Relaxed point defects in Er4Mg3Si2 (P2/m)

Each is one defect in a periodic cell, named by the atoms that it adds and removes. Nearby atoms may have rearranged, and its site needn't be the most stable one. Unless it was free, the lattice is the bulk crystal's, which may come from another functional.

One interstitial N atom (Er24Mg18NSi12), relaxed in r2SCAN with the lattice free:
55
Lattice="4.6632 0 7.3686 14.3157 0 0.0087 0 12.2823 -0.0001" pbc="T T T"
Si 0.811 2.018 0.811
Si 7.963 2.062 0.847
Si 0.825 6.124 0.804
Si 7.974 6.124 0.824
Si 0.811 10.229 0.811
Si 7.964 10.185 0.847
Er 12.937 12.265 1.224
Er 5.947 4.074 1.373
Er 13.107 4.086 1.37
Er 5.947 8.173 1.373
Er 13.107 8.161 1.37
Er 5.962 12.265 1.367
Er 9.577 12.265 1.927
Er 2.373 4.066 1.991
Er 9.527 4.094 2.032
Er 2.373 8.181 1.991
Er 9.527 8.153 2.031
Er 2.335 12.265 2.029
Mg 4.299 2.025 3.661
Mg 7.501 2.025 3.667
Mg 11.477 2.035 3.681
Mg 14.639 2.035 3.655
Mg 4.3 6.124 3.651
Mg 7.5 6.124 3.676
Mg 11.461 6.124 3.685
Mg 14.655 6.124 3.651
Mg 4.299 10.222 3.661
Mg 7.501 10.222 3.667
Mg 11.477 10.212 3.681
Mg 14.639 10.212 3.655
Er 9.427 4.066 5.337
Er 16.588 4.094 5.305
Er 9.427 8.181 5.337
Er 16.588 8.153 5.305
Er 9.465 12.265 5.299
Er 16.538 12.265 5.409
Er 5.853 4.074 5.954
Er 13.009 4.086 5.966
Er 5.853 8.173 5.954
Er 13.009 8.161 5.966
Er 5.838 12.265 5.961
Er 13.178 12.265 6.112
Si 10.989 2.018 6.517
Si 18.152 2.062 6.489
Si 10.975 6.124 6.523
Si 18.142 6.124 6.512
Si 10.989 10.229 6.517
Si 18.152 10.185 6.489
Mg 8.232 1.996 7.348
Mg 8.232 6.124 7.348
Mg 8.232 10.251 7.348
Mg 15.389 2.095 7.352
Mg 15.389 6.124 7.352
Mg 15.389 10.152 7.352
N 15.389 12.265 7.352
